Relaxed structures from a DFT study of Ga on Mo's site at the 1/2⟨111⟩ edge dislocation in Mo (Im-3m)

They can include metastable forms and reference structures, such as a clean host or a free molecule. Learned potentials proposed many of the starting structures, and made any amorphous part.

The defect in the dipole's cell (GaMo608), relaxed in PBEsol with the first 429 atoms held:
609
Lattice="39.4671 0 0 0.48 30.9928 -2.5555 0 0 7.6665" pbc="T T T"
Mo 0.737 15.525 -1.279
Mo 3.352 15.666 -1.283
Mo 16.553 15.688 -1.271
Mo 5.978 15.79 -1.285
Mo 13.926 15.808 -1.269
Mo 8.623 15.868 -1.281
Mo 11.278 15.875 -1.274
Mo 0.596 20.058 -1.292
Mo 3.249 20.169 -1.292
Mo 16.651 20.191 -1.264
Mo 5.921 20.255 -1.288
Mo 8.605 20.305 -1.281
Mo 11.294 20.31 -1.274
Mo 13.979 20.27 -1.267
Mo 39.84 24.508 -1.276
Mo 3.116 24.606 -1.279
Mo 16.776 24.633 -1.279
Mo 5.853 24.684 -1.278
Mo 8.585 24.732 -1.278
Mo 11.314 24.739 -1.277
Mo 14.043 24.704 -1.277
Mo 36.798 28.696 -1.271
Mo 39.632 28.833 -1.274
Mo 19.711 28.874 -1.284
Mo 2.982 28.958 -1.275
Mo 16.897 29.002 -1.282
Mo 5.782 29.067 -1.276
Mo 8.563 29.141 -1.276
Mo 14.105 29.103 -1.283
Mo 11.332 29.156 -1.281
Mo 7.921 9.15 -0.061
Mo 0.536 0.027 -0.001
Mo 17.433 0.123 -0.001
Mo 3.369 0.162 -0.002
Mo 6.193 0.287 -0.003
Mo 14.602 0.259 -0.001
Mo 8.998 0.365 -0.001
Mo 11.792 0.355 -0.001
Mo 26 4.092 0.002
Mo 28.751 4.053 -0.001
Mo 31.499 4.063 -0.003
Mo 34.255 4.121 -0.004
Mo 23.237 4.174 0.003
Mo 37.024 4.211 -0.005
Mo 0.342 4.321 -0.009
Mo 20.457 4.281 0.006
Mo 3.151 4.448 -0.015
Mo 17.654 4.41 0.012
Mo 6.005 4.602 -0.018
Mo 14.806 4.567 0.015
Mo 11.882 4.737 0
Mo 8.942 4.756 -0.001
Mo 26.061 8.509 -0.007
Mo 28.769 8.474 -0.003
Mo 31.477 8.481 0.001
Mo 34.185 8.527 0.005
Mo 23.36 8.578 -0.009
Mo 36.887 8.604 0.007
Mo 20.668 8.673 -0.008
Mo 39.581 8.703 0.005
Mo 2.783 8.817 0
Mo 17.996 8.785 -0.003
Mo 15.368 8.926 0.015
Mo 5.402 8.957 -0.021
Mo 10.372 9.237 0.008
Mo 36.768 13.08 0.011
Mo 20.845 13.179 -0.012
Mo 39.395 13.207 0.009
Mo 2.541 13.349 0.006
Mo 18.233 13.32 -0.008
Mo 5.145 13.5 0.004
Mo 15.631 13.474 -0.004
Mo 7.76 13.626 0.002
Mo 13.021 13.609 -0.001
Mo 10.391 13.67 0
Mo 39.271 17.75 -0.011
Mo 2.426 17.883 -0.013
Mo 5.066 17.995 -0.012
Mo 15.719 17.981 0.014
Mo 7.724 18.072 -0.007
Mo 10.396 18.096 0.002
Mo 13.065 18.064 0.01
Mo 39.064 22.264 -0.007
Mo 2.286 22.367 -0.008
Mo 15.813 22.448 0.007
Mo 4.986 22.452 -0.007
Mo 7.693 22.509 -0.004
Mo 10.401 22.529 0.001
Mo 13.109 22.507 0.004
Mo 38.8 26.642 0.008
Mo 2.124 26.756 0.004
Mo 4.898 26.854 0.002
Mo 7.657 26.924 0.001
Mo 10.407 26.95 0
Mo 13.156 26.926 -0.003
Mo 15.914 26.857 -0.004
Mo 35.763 30.797 -0.001
Mo 21.696 30.924 -0.001
Mo 38.594 30.931 -0.001
Mo 12.836 9.119 0.058
Mo 4.847 6.682 1.25
Mo 7.726 6.818 1.226
Mo 30.587 1.847 1.276
Mo 25.041 1.926 1.281
Mo 27.819 1.855 1.279
Mo 33.362 1.905 1.274
Mo 22.242 2.038 1.281
Mo 36.157 2.006 1.274
Mo 38.969 2.127 1.272
Mo 19.421 2.17 1.283
Mo 2.33 2.26 1.269
Mo 16.58 2.319 1.285
Mo 5.179 2.408 1.269
Mo 8.033 2.543 1.271
Mo 13.721 2.477 1.281
Mo 10.875 2.571 1.279
Mo 25.12 6.316 1.276
Mo 27.85 6.268 1.276
Mo 30.578 6.262 1.276
Mo 33.309 6.298 1.277
Mo 22.385 6.396 1.278
Mo 36.044 6.367 1.277
Mo 19.643 6.496 1.283
Mo 38.785 6.46 1.275
Mo 2.066 6.567 1.267
Mo 16.886 6.612 1.296
Mo 14.068 6.742 1.31
Mo 11.056 6.852 1.3
Mo 27.882 10.699 1.27
Mo 30.571 10.69 1.277
Mo 33.258 10.725 1.284
Mo 22.534 10.842 1.262
Mo 25.2 10.752 1.264
Mo 35.934 10.801 1.29
Mo 38.594 10.906 1.29
Mo 1.764 11.03 1.288
Mo 19.887 10.957 1.265
Mo 17.268 11.093 1.27
Mo 4.369 11.178 1.281
Mo 14.681 11.264 1.281
Mo 6.945 11.353 1.271
Mo 12.107 11.42 1.286
Mo 9.524 11.462 1.274
Mo 38.463 15.43 1.279
Mo 1.608 15.573 1.275
Mo 17.425 15.642 1.284
Mo 4.225 15.71 1.271
Mo 6.857 15.822 1.271
Mo 14.804 15.772 1.287
Mo 9.509 15.879 1.276
Mo 12.163 15.86 1.284
Mo 1.477 20.097 1.264
Mo 4.138 20.201 1.263
Mo 14.872 20.248 1.29
Mo 6.814 20.276 1.27
Mo 9.502 20.311 1.276
Mo 12.19 20.302 1.284
Mo 1.288 24.542 1.279
Mo 4.029 24.635 1.277
Mo 6.765 24.704 1.276
Mo 9.495 24.739 1.278
Mo 12.223 24.732 1.278
Mo 14.953 24.684 1.278
Mo 37.745 28.743 1.284
Mo 1.106 28.876 1.282
Mo 3.917 28.997 1.28
Mo 17.833 28.961 1.272
Mo 6.712 29.097 1.28
Mo 12.255 29.145 1.275
Mo 15.033 29.074 1.272
Mo 9.486 29.154 1.278
Mo 37.95 4.246 2.55
Mo 1.275 4.361 2.545
Mo 4.096 4.495 2.539
Mo 6.971 4.659 2.537
Mo 26.964 8.493 2.55
Mo 21.564 8.639 2.547
Mo 24.26 8.552 2.547
Mo 6.254 9.014 2.521
Mo 8.748 9.203 2.507
Mo 19.102 13.271 2.546
Mo 0.676 17.796 2.544
Mo 3.303 17.923 2.542
Mo 5.95 18.025 2.544
Mo 0.491 22.3 2.548
Mo 3.185 22.398 2.547
Mo 5.887 22.475 2.549
Mo 1.48 0.072 2.554
Mo 18.378 0.075 2.554
Mo 4.312 0.206 2.554
Mo 15.544 0.216 2.554
Mo 7.13 0.321 2.553
Mo 12.727 0.331 2.556
Mo 9.93 0.373 2.554
Mo 24.16 4.143 2.558
Mo 26.917 4.074 2.557
Mo 29.666 4.051 2.554
Mo 32.417 4.078 2.552
Mo 35.176 4.148 2.552
Mo 21.386 4.243 2.561
Mo 18.592 4.365 2.566
Mo 15.761 4.51 2.57
Mo 12.871 4.684 2.567
Mo 9.923 4.78 2.555
Mo 29.671 8.472 2.554
Mo 32.38 8.492 2.558
Mo 35.087 8.55 2.561
Mo 37.787 8.635 2.562
Mo 1.008 8.739 2.56
Mo 18.882 8.746 2.551
Mo 3.665 8.86 2.552
Mo 16.235 8.876 2.562
Mo 13.665 9.045 2.599
Mo 11.18 9.222 2.593
Mo 35.006 13.008 2.566
Mo 37.646 13.12 2.566
Mo 0.801 13.253 2.564
Mo 3.409 13.399 2.561
Mo 16.498 13.422 2.551
Mo 6.015 13.547 2.559
Mo 13.892 13.569 2.553
Mo 8.635 13.652 2.557
Mo 11.269 13.661 2.556
Mo 16.6 17.945 2.569
Mo 13.952 18.041 2.567
Mo 8.614 18.086 2.55
Mo 11.287 18.092 2.56
Mo 16.712 22.421 2.562
Mo 8.596 22.52 2.553
Mo 11.304 22.526 2.557
Mo 14.012 22.491 2.56
Mo 39.732 26.682 2.562
Mo 3.05 26.791 2.558
Mo 16.837 26.826 2.55
Mo 5.819 26.882 2.557
Mo 8.574 26.938 2.556
Mo 11.323 26.948 2.554
Mo 14.074 26.907 2.552
Mo 36.706 30.841 2.555
Mo 39.539 30.976 2.555
Mo 28.742 1.844 3.833
Mo 25.969 1.896 3.836
Mo 31.511 1.86 3.83
Mo 34.292 1.935 3.829
Mo 23.177 1.997 3.836
Mo 37.092 2.045 3.829
Mo 20.364 2.124 3.837
Mo 0.443 2.17 3.827
Mo 3.277 2.308 3.824
Mo 17.53 2.267 3.84
Mo 14.674 2.425 3.839
Mo 6.132 2.458 3.825
Mo 8.98 2.568 3.826
Mo 11.822 2.555 3.837
Mo 26.031 6.296 3.831
Mo 28.759 6.262 3.831
Mo 31.488 6.269 3.831
Mo 34.22 6.318 3.832
Mo 23.297 6.366 3.832
Mo 36.957 6.397 3.832
Mo 0.233 6.494 3.828
Mo 20.558 6.461 3.835
Mo 2.987 6.605 3.816
Mo 17.809 6.572 3.845
Mo 5.788 6.724 3.801
Mo 8.73 6.847 3.791
Mo 26.093 10.73 3.821
Mo 28.778 10.691 3.827
Mo 31.467 10.697 3.834
Mo 34.152 10.747 3.842
Mo 23.421 10.809 3.817
Mo 36.823 10.834 3.845
Mo 20.767 10.916 3.819
Mo 39.476 10.945 3.845
Mo 18.138 11.045 3.824
Mo 2.636 11.076 3.842
Mo 5.231 11.236 3.833
Mo 15.54 11.203 3.832
Mo 7.805 11.399 3.826
Mo 12.967 11.376 3.841
Mo 10.387 11.468 3.835
Mo 36.719 15.337 3.837
Mo 39.334 15.478 3.833
Mo 2.48 15.62 3.828
Mo 18.296 15.595 3.837
Mo 15.679 15.732 3.841
Mo 5.101 15.752 3.825
Mo 7.739 15.848 3.828
Mo 13.045 15.837 3.841
Mo 10.394 15.881 3.835
Mo 39.184 20.016 3.82
Mo 2.362 20.134 3.819
Mo 5.028 20.23 3.821
Mo 15.762 20.221 3.846
Mo 7.709 20.293 3.827
Mo 10.398 20.313 3.834
Mo 13.085 20.288 3.841
Mo 38.925 24.473 3.838
Mo 2.202 24.575 3.833
Mo 4.942 24.661 3.832
Mo 7.675 24.72 3.832
Mo 10.405 24.741 3.833
Mo 13.133 24.72 3.833
Mo 15.864 24.66 3.832
Mo 38.689 28.789 3.839
Mo 2.045 28.918 3.836
Mo 18.771 28.919 3.827
Mo 4.851 29.034 3.835
Mo 15.964 29.04 3.828
Mo 7.638 29.122 3.835
Mo 13.179 29.128 3.829
Mo 10.409 29.159 3.832
Mo 15.018 6.695 3.86
Mo 12.106 6.833 3.881
Mo 19.324 0.027 5.11
Mo 2.425 0.117 5.11
Mo 5.254 0.248 5.109
Mo 16.488 0.17 5.109
Mo 8.065 0.348 5.109
Mo 13.663 0.298 5.111
Mo 10.86 0.369 5.109
Mo 25.081 4.116 5.113
Mo 27.834 4.061 5.111
Mo 30.582 4.054 5.108
Mo 33.335 4.097 5.107
Mo 22.313 4.207 5.115
Mo 36.099 4.179 5.106
Mo 19.526 4.322 5.119
Mo 38.878 4.283 5.103
Mo 2.211 4.403 5.099
Mo 5.047 4.546 5.093
Mo 16.71 4.458 5.126
Mo 13.843 4.626 5.127
Mo 7.948 4.712 5.099
Mo 10.895 4.772 5.108
Mo 25.16 8.528 5.103
Mo 27.866 8.482 5.106
Mo 30.574 8.474 5.11
Mo 33.283 8.508 5.114
Mo 22.462 8.607 5.102
Mo 35.988 8.576 5.117
Mo 19.774 8.708 5.104
Mo 38.685 8.668 5.117
Mo 1.898 8.776 5.114
Mo 17.114 8.829 5.112
Mo 4.54 8.907 5.101
Mo 14.512 8.981 5.139
Mo 7.095 9.082 5.061
Mo 9.574 9.234 5.087
Mo 35.888 13.042 5.121
Mo 19.972 13.224 5.099
Mo 38.521 13.163 5.121
Mo 1.672 13.3 5.119
Mo 4.277 13.45 5.115
Mo 17.365 13.37 5.104
Mo 14.762 13.523 5.107
Mo 6.886 13.59 5.114
Mo 12.146 13.64 5.111
Mo 9.513 13.667 5.112
Mo 38.4 17.703 5.101
Mo 1.55 17.84 5.099
Mo 17.478 17.906 5.124
Mo 4.184 17.96 5.098
Mo 14.837 18.013 5.123
Mo 6.836 18.051 5.101
Mo 9.504 18.094 5.109
Mo 12.177 18.081 5.118
Mo 1.388 22.334 5.103
Mo 4.085 22.426 5.103
Mo 6.79 22.494 5.105
Mo 9.499 22.527 5.11
Mo 12.207 22.519 5.113
Mo 14.913 22.471 5.117
Mo 37.864 26.6 5.121
Mo 1.196 26.72 5.116
Mo 3.974 26.824 5.113
Mo 17.761 26.792 5.105
Mo 6.739 26.905 5.112
Mo 9.491 26.947 5.111
Mo 12.239 26.94 5.108
Mo 14.993 26.884 5.107
Mo 34.821 30.755 5.111
Mo 37.65 30.886 5.111
Mo 20.75 30.972 5.11
Mo 12.011 9.179 5.168
Mo 6.746 6.771 6.35
Mo 29.665 1.842 6.388
Mo 26.895 1.872 6.391
Mo 32.435 1.88 6.385
Mo 24.11 1.959 6.391
Mo 35.223 1.969 6.385
Mo 21.304 2.08 6.392
Mo 38.03 2.085 6.383
Mo 1.385 2.214 6.382
Mo 18.477 2.218 6.394
Mo 4.227 2.357 6.38
Mo 15.628 2.372 6.396
Mo 7.084 2.505 6.384
Mo 12.77 2.521 6.391
Mo 9.927 2.575 6.386
Mo 24.209 6.34 6.387
Mo 26.94 6.28 6.386
Mo 29.668 6.26 6.387
Mo 32.398 6.281 6.387
Mo 35.132 6.341 6.387
Mo 21.472 6.427 6.389
Mo 37.871 6.428 6.387
Mo 1.149 6.53 6.381
Mo 18.727 6.533 6.397
Mo 3.913 6.644 6.367
Mo 15.956 6.653 6.412
Mo 13.098 6.794 6.433
Mo 9.837 6.851 6.375
Mo 26.987 10.712 6.378
Mo 29.674 10.688 6.385
Mo 32.363 10.709 6.392
Mo 24.31 10.779 6.374
Mo 35.044 10.772 6.399
Mo 21.649 10.878 6.373
Mo 37.71 10.868 6.401
Mo 0.888 10.987 6.401
Mo 19.011 11 6.377
Mo 3.505 11.125 6.396
Mo 16.403 11.146 6.383
Mo 6.089 11.297 6.385
Mo 13.826 11.325 6.396
Mo 8.665 11.438 6.381
Mo 11.248 11.452 6.396
Mo 37.592 15.383 6.391
Mo 19.164 15.545 -1.277
Mo 27.078 19.594 -1.281
Mo 29.65 19.557 -1.276
Mo 32.24 19.627 -1.264
Mo 24.506 19.772 -1.286
Mo 34.821 19.784 -1.278
Mo 21.922 19.948 -1.276
Mo 37.429 19.929 -1.287
Mo 19.299 20.082 -1.267
Mo 28.102 24.128 -1.328
Mo 25.089 24.282 -1.312
Mo 22.275 24.424 -1.3
Mo 37.089 24.397 -1.263
Mo 19.518 24.542 -1.285
Mo 28.265 28.432 -1.283
Mo 31.106 28.442 -1.272
Mo 25.422 28.55 -1.285
Mo 33.954 28.556 -1.27
Mo 22.56 28.721 -1.286
Mo 31.376 24.159 -1.211
Mo 34.302 24.285 -1.245
Mo 26.377 21.905 -0.095
Mo 28.787 12.908 -0.006
Mo 31.46 12.92 0.004
Mo 23.47 13.048 -0.017
Mo 26.121 12.957 -0.012
Mo 34.121 12.98 0.009
Mo 28.802 17.338 -0.001
Mo 26.172 17.42 -0.005
Mo 31.422 17.371 -0.001
Mo 34.046 17.47 -0.003
Mo 23.565 17.563 -0.002
Mo 36.655 17.611 -0.007
Mo 20.963 17.722 0.004
Mo 18.35 17.861 0.011
Mo 28.839 21.805 -0.041
Mo 33.784 22.006 0.03
Mo 23.824 22.11 -0.022
Mo 36.396 22.145 0.006
Mo 21.186 22.255 -0.004
Mo 18.505 22.362 0.007
Mo 30.181 26.234 0
Mo 27.251 26.277 -0.015
Mo 33.127 26.36 0.017
Mo 24.346 26.465 -0.018
Mo 35.99 26.513 0.017
Mo 21.496 26.63 -0.015
Mo 18.691 26.757 -0.008
Mo 30.144 30.63 -0.001
Mo 27.351 30.662 -0.001
Mo 32.947 30.687 0.002
Mo 24.538 30.774 -0.002
Mo 31.274 21.817 0.098
Mo 26.057 24.229 1.238
Mo 23.209 24.382 1.249
Mo 27.908 15.144 1.271
Mo 30.566 15.123 1.278
Mo 25.264 15.216 1.267
Mo 33.212 15.191 1.284
Mo 35.843 15.299 1.282
Mo 22.644 15.351 1.269
Mo 20.033 15.495 1.275
Mo 27.947 19.563 1.27
Mo 30.523 19.562 1.293
Mo 25.363 19.704 1.266
Mo 33.103 19.669 1.289
Mo 35.685 19.836 1.274
Mo 22.79 19.895 1.277
Mo 20.177 20.04 1.285
Mo 38.303 19.974 1.266
Mo 17.537 20.158 1.291
Mo 29.212 24.155 1.284
Mo 32.389 24.203 1.325
Mo 35.239 24.321 1.307
Mo 38.009 24.434 1.286
Mo 20.435 24.504 1.267
Mo 17.691 24.606 1.274
Mo 29.21 28.427 1.278
Mo 26.373 28.504 1.273
Mo 32.052 28.473 1.281
Mo 34.905 28.603 1.285
Mo 23.514 28.664 1.27
Mo 20.661 28.825 1.27
Mo 27.009 12.933 2.546
Mo 24.352 13.015 2.539
Mo 21.717 13.132 2.541
Mo 27.045 17.378 2.55
Mo 37.525 17.658 2.547
Mo 27.167 21.831 2.451
Mo 24.677 22.051 2.509
Mo 25.321 26.393 2.539
Mo 22.44 26.58 2.538
Mo 19.624 26.717 2.546
Mo 29.678 12.908 2.553
Mo 32.35 12.932 2.562
Mo 29.674 17.335 2.556
Mo 32.301 17.395 2.555
Mo 24.441 17.522 2.555
Mo 34.917 17.515 2.553
Mo 21.831 17.668 2.557
Mo 19.224 17.818 2.565
Mo 29.606 21.781 2.625
Mo 32.089 21.887 2.629
Mo 34.64 22.055 2.578
Mo 22.067 22.21 2.55
Mo 37.282 22.185 2.553
Mo 19.403 22.329 2.558
Mo 28.243 26.234 2.558
Mo 31.185 26.273 2.557
Mo 34.091 26.417 2.574
Mo 36.931 26.557 2.569
Mo 28.285 30.641 2.556
Mo 31.078 30.641 2.556
Mo 25.48 30.729 2.553
Mo 33.885 30.721 2.557
Mo 22.65 30.868 2.554
Mo 28.794 15.128 3.829
Mo 31.447 15.145 3.836
Mo 26.144 15.186 3.822
Mo 34.092 15.221 3.84
Mo 23.514 15.301 3.823
Mo 20.903 15.447 3.828
Mo 28.815 19.533 3.831
Mo 31.386 19.59 3.849
Mo 26.243 19.675 3.834
Mo 33.959 19.731 3.84
Mo 23.65 19.831 3.826
Mo 36.556 19.883 3.826
Mo 21.053 19.997 3.84
Mo 18.417 20.12 3.844
Mo 27.066 24.13 3.8
Mo 30.416 24.162 3.846
Mo 24.143 24.336 3.795
Mo 21.357 24.465 3.82
Mo 18.602 24.576 3.827
Mo 30.159 28.424 3.838
Mo 27.319 28.46 3.827
Mo 33.004 28.511 3.838
Mo 24.468 28.607 3.825
Mo 35.856 28.652 3.841
Mo 21.61 28.773 3.826
Mo 33.358 24.245 3.876
Mo 36.17 24.359 3.852
Ga 27.982 21.787 5.02
Mo 25.492 21.992 5.047
Mo 27.898 12.92 5.103
Mo 30.57 12.91 5.111
Mo 25.235 12.984 5.097
Mo 33.236 12.956 5.119
Mo 22.594 13.092 5.095
Mo 27.921 17.35 5.11
Mo 30.555 17.342 5.112
Mo 33.175 17.43 5.11
Mo 25.299 17.459 5.105
Mo 22.699 17.618 5.11
Mo 35.787 17.563 5.107
Mo 20.094 17.771 5.118
Mo 35.52 22.103 5.12
Mo 22.942 22.161 5.098
Mo 38.166 22.223 5.108
Mo 20.288 22.292 5.113
Mo 17.614 22.394 5.116
Mo 29.216 26.218 5.105
Mo 26.276 26.329 5.09
Mo 32.16 26.313 5.133
Mo 23.393 26.523 5.094
Mo 35.043 26.466 5.128
Mo 20.556 26.676 5.099
Mo 29.214 30.63 5.111
Mo 26.417 30.692 5.109
Mo 32.011 30.658 5.112
Mo 23.596 30.819 5.11
Mo 30.463 21.801 5.185
Mo 32.938 21.948 5.164
Mo 29.679 15.124 6.389
Mo 27.026 15.159 6.38
Mo 32.332 15.163 6.393
Mo 24.391 15.262 6.378
Mo 34.968 15.259 6.394
Mo 21.771 15.397 6.382
